Relaxed point defects in FeAlGe (I4mm)

Each is one defect in a periodic cell, named by the atoms that it adds and removes. Nearby atoms may have rearranged, and its site needn't be the most stable one. Unless it was free, the lattice is the bulk crystal's, which may come from another functional.

One Fe vacancy (Al20Fe19Ge20, net moment 1.7 μB), relaxed in r2SCAN:
59
Lattice="-3.1644 -9.4933 0 9.4933 -3.1644 0 -3.1644 6.3289 7.8482" pbc="T T T"
Ge 4.769 -11.092 1.193
Ge -1.599 -7.934 1.193
Ge 1.564 -7.909 1.203
Ge 4.744 -7.929 1.203
Ge -1.582 -4.747 1.196
Ge 1.584 -4.728 1.203
Ge 4.765 -4.749 1.203
Ge 7.927 -4.724 1.193
Ge 1.56 -1.566 1.193
Ge 4.747 -1.582 1.196
Al 3.169 -9.51 2.624
Al -3.156 -6.338 2.626
Al -0.017 -6.334 2.624
Al 3.164 -6.329 2.6
Al 6.346 -6.324 2.624
Al -0.009 -3.155 2.626
Al 6.338 -3.156 2.626
Al 3.16 -3.147 2.624
Al 3.155 -0.009 2.626
Al 0 0 2.673
Fe 1.576 -7.922 3.906
Fe 4.757 -7.918 3.906
Fe -1.582 -4.747 3.932
Fe 1.572 -4.74 3.906
Fe 4.753 -4.736 3.906
Fe -1.589 -1.59 3.946
Fe 1.59 -1.589 3.946
Fe 4.747 -1.582 3.932
Fe -1.59 1.589 3.946
Fe 1.589 1.59 3.946
Ge 0.008 -6.325 5.129
Ge 3.164 -6.329 5.073
Ge -3.173 -3.168 5.129
Ge 0.006 -3.173 5.133
Ge 3.168 -3.173 5.129
Ge -3.173 -0.006 5.133
Ge 3.173 0.006 5.133
Ge 6.325 0.008 5.129
Ge -0.006 3.173 5.133
Ge 0 0 5.152
Al 1.611 -4.774 6.562
Al -1.582 -4.747 6.55
Al -4.774 -1.611 6.562
Al -1.587 -1.586 6.557
Al 1.586 -1.587 6.557
Al 4.747 -1.582 6.55
Al -1.586 1.587 6.557
Al 1.587 1.586 6.557
Al 4.774 1.611 6.562
Al -1.611 4.774 6.562
Fe -3.181 -3.168 7.843
Fe -0.017 -3.162 7.844
Fe 3.168 -3.181 7.843
Fe -3.162 0.017 7.844
Fe 0 0 7.847
Fe 3.162 -0.017 7.844
Fe -3.168 3.181 7.843
Fe 0.017 3.162 7.844
Fe 3.181 3.168 7.843

One Al vacancy (Al19Fe20Ge20, net moment 0.1 μB), relaxed in r2SCAN:
59
Lattice="-3.1644 -9.4933 0 9.4933 -3.1644 0 -3.1644 6.3289 7.8482" pbc="T T T"
Fe 0.007 -9.479 0.015
Fe 3.161 -9.486 0.012
Fe 6.314 -9.486 0.015
Fe 0.008 -6.326 0.012
Fe 6.321 -6.332 0.012
Fe 0.015 -3.171 0.015
Fe 3.167 -3.172 0.012
Fe 6.322 -3.179 0.015
Fe 3.164 -6.329 0.12
Ge 1.56 -7.903 1.193
Ge 4.739 -7.934 1.193
Ge 4.769 -4.755 1.193
Ge -1.582 -4.747 1.195
Ge 1.59 -4.724 1.193
Ge 4.747 -1.582 1.195
Ge 4.847 -11.18 1.294
Ge -1.687 -8.011 1.294
Ge 8.016 -4.647 1.294
Ge 1.482 -1.477 1.294
Al 3.15 -9.484 2.631
Al -3.167 -6.301 2.641
Al 0.009 -6.315 2.631
Al 6.32 -6.343 2.631
Al 0.002 -3.192 2.641
Al 3.178 -3.174 2.631
Al 6.301 -3.167 2.641
Al 3.192 0.002 2.641
Al 3.164 -6.329 2.654
Fe -1.582 -4.747 3.948
Fe -1.654 -1.654 3.92
Fe 1.654 -1.654 3.92
Fe 4.747 -1.582 3.948
Fe -1.654 1.654 3.92
Fe 1.654 1.654 3.92
Fe 1.58 -7.911 3.954
Fe 4.746 -7.914 3.954
Fe 1.582 -4.744 3.954
Fe 4.749 -4.747 3.954
Ge 0 0 4.244
Ge 0 -3.17 5.135
Ge -3.17 0 5.135
Ge 3.17 0 5.135
Ge 0 3.17 5.135
Ge -0.002 -6.348 5.166
Ge 3.164 -6.329 5.171
Ge 3.146 -3.163 5.166
Ge -3.163 -3.146 5.166
Ge 6.348 -0.002 5.166
Al -1.453 -1.457 6.508
Al 1.457 -1.453 6.508
Al -1.457 1.453 6.508
Al 1.453 1.457 6.508
Al -1.582 -4.747 6.564
Al 1.56 -4.739 6.603
Al -4.739 -1.56 6.603
Al 4.747 -1.582 6.564
Al 4.739 1.56 6.603
Al -1.56 4.739 6.603
Fe 3.164 -6.329 7.773

One Ge vacancy (Al20Fe20Ge19, net moment 0.2 μB), relaxed in r2SCAN:
59
Lattice="-3.1644 -9.4933 0 9.4933 -3.1644 0 -3.1644 6.3289 7.8482" pbc="T T T"
Fe 3.074 -9.552 0
Fe -0.01 -9.475 0.025
Fe -0.033 -6.31 0.039
Fe 6.382 -6.25 0
Fe 3.068 -6.238 0.024
Fe -0.02 -3.159 0.021
Fe 6.307 -3.155 0.019
Fe 9.472 -3.15 0.028
Fe 3.148 -3.141 0.042
Ge 4.718 -7.892 0.345
Ge 4.73 -11.071 1.213
Ge -1.623 -7.898 1.249
Ge 1.561 -7.89 1.227
Ge 7.895 -4.755 1.242
Ge -1.599 -4.732 1.207
Ge 4.726 -4.739 1.221
Ge 1.563 -1.57 1.249
Ge 4.73 -1.547 1.24
Ge 1.581 -4.733 1.251
Al 3.27 -9.358 2.588
Al 3.27 -6.442 2.593
Al 6.189 -6.441 2.59
Al -0.026 -6.31 2.643
Al -3.31 -6.183 2.581
Al 6.307 -3.154 2.634
Al -0.03 -3.182 2.685
Al 3.177 -3.161 2.671
Al -0.039 0.016 2.694
Al 3.16 0.037 2.684
Fe 1.59 -1.598 3.815
Fe 1.571 -7.892 3.936
Fe -1.617 -4.737 3.934
Fe 1.581 -4.736 3.941
Fe 4.734 -4.743 3.939
Fe -1.621 -1.6 3.922
Fe 4.734 -1.555 3.937
Fe -1.616 1.617 3.914
Fe 1.559 1.61 3.924
Fe 4.727 -7.899 4.047
Ge -0.02 -6.314 5.12
Ge 3.152 -6.297 5.131
Ge -3.158 -3.162 5.124
Ge -3.155 0.021 5.11
Ge 6.288 0.018 5.123
Ge -0.028 3.131 5.109
Ge 3.063 -3.066 5.209
Ge 0.105 -2.978 5.23
Al 0.113 -0.125 5.247
Ge 2.968 -0.113 5.23
Al -1.603 -4.742 6.543
Al 4.719 1.593 6.545
Al 1.55 -4.75 6.559
Al -4.74 -1.572 6.556
Al 4.751 -1.565 6.553
Al -1.637 -1.547 6.583
Al -1.584 1.577 6.556
Al 1.54 1.63 6.578
Al -1.593 4.751 6.578
Fe 3.212 -3.222 7.841
